Relaxed point defects in CaCu6O8 (Fm-3m)

Each is one defect in a periodic cell, named by the atoms that it adds and removes. Nearby atoms may have rearranged, and its site needn't be the most stable one. Unless it was free, the lattice is the bulk crystal's, which may come from another functional.

One O vacancy (Ca6Cu36O47, net moment 7.6 μB), relaxed in r2SCAN:
89
Lattice="-4.5551 -4.5551 9.1658 0 0 18.3315 -18.282 -4.4936 13.7486" pbc="T T T"
O -3.239 -1.327 5.895
Cu -4.579 -2.243 6.881
O -5.905 -3.207 7.849
O -3.247 -3.235 7.794
O -1.338 -1.315 7.79
Ca -4.554 -4.554 9.163
Cu -6.879 -2.3 9.205
Cu -2.282 -2.278 9.156
O -12.398 -3.192 10.535
O -5.888 -3.225 10.513
Cu -6.837 -4.552 11.463
Cu -11.421 -4.517 11.493
Cu -4.56 -2.274 11.466
O -7.807 -3.225 12.396
O -3.229 -1.324 12.422
O -10.482 -3.188 12.506
Ca -9.114 -4.555 13.729
Cu -6.878 -2.245 13.761
O -10.459 -5.773 15.11
O -7.898 -3.204 15.105
O -3.231 -1.318 15.068
Cu -15.993 -4.505 16.038
Cu -6.875 -4.53 16.044
Cu -4.572 -2.257 16.041
Cu -11.462 -4.593 16.093
O -12.349 -3.227 16.942
O -15.038 -5.84 16.982
O -5.901 -3.207 17.018
O -3.233 -3.224 16.964
O -12.42 -5.969 17.068
Cu -15.991 -6.787 18.35
Ca -13.703 -4.519 18.331
Cu -6.809 -2.234 18.369
O -19.616 -7.739 19.649
O -12.371 -5.867 19.679
O -15.033 -5.821 19.7
O -12.376 -3.201 19.681
O -5.882 -3.229 19.674
Cu -18.303 -6.755 20.583
Cu -6.831 -4.555 20.627
Cu -16.019 -4.474 20.584
Cu -11.415 -4.532 20.626
Cu -9.131 -2.252 20.626
Cu -4.556 -2.28 20.625
Cu -13.708 -6.799 20.659
O -16.996 -5.78 21.475
O -10.449 -5.862 21.566
O -10.468 -3.195 21.581
O -7.801 -3.22 21.564
O -3.231 -1.327 21.583
Cu -16.028 -6.75 22.861
Ca -18.277 -4.503 22.907
Ca -9.13 -4.535 22.914
Cu -6.863 -2.238 22.928
O -16.901 -5.877 24.218
O -10.482 -3.184 24.224
O -21.514 -7.728 24.27
O -19.594 -5.822 24.265
O -10.463 -5.84 24.28
O -7.823 -3.207 24.283
Cu -18.255 -6.804 25.184
Cu -15.973 -4.524 25.184
Cu -11.386 -4.495 25.232
Cu -6.848 -4.541 25.21
Cu -9.172 -2.281 25.233
Cu -13.633 -6.759 25.255
O -14.996 -5.873 26.109
O -12.38 -3.185 26.149
O -19.598 -7.731 26.172
O -12.252 -5.804 26.232
Cu -20.554 -6.768 27.491
Cu -15.952 -6.825 27.48
Ca -13.701 -4.521 27.497
O -19.593 -7.715 28.817
O -12.351 -5.853 28.845
O -15.018 -5.848 28.847
Cu -18.263 -6.779 29.781
Cu -15.999 -4.513 29.778
O -10.44 -5.863 30.727
O -19.598 -5.811 30.718
O -16.941 -5.834 30.748
Cu -20.555 -6.773 32.077
Cu -15.986 -6.788 32.068
O -21.511 -7.74 33.433
O -19.601 -5.817 33.438
O -16.941 -5.834 33.402
Cu -18.269 -6.783 34.371
O -19.599 -7.737 35.337
Cu -20.561 -6.781 36.657
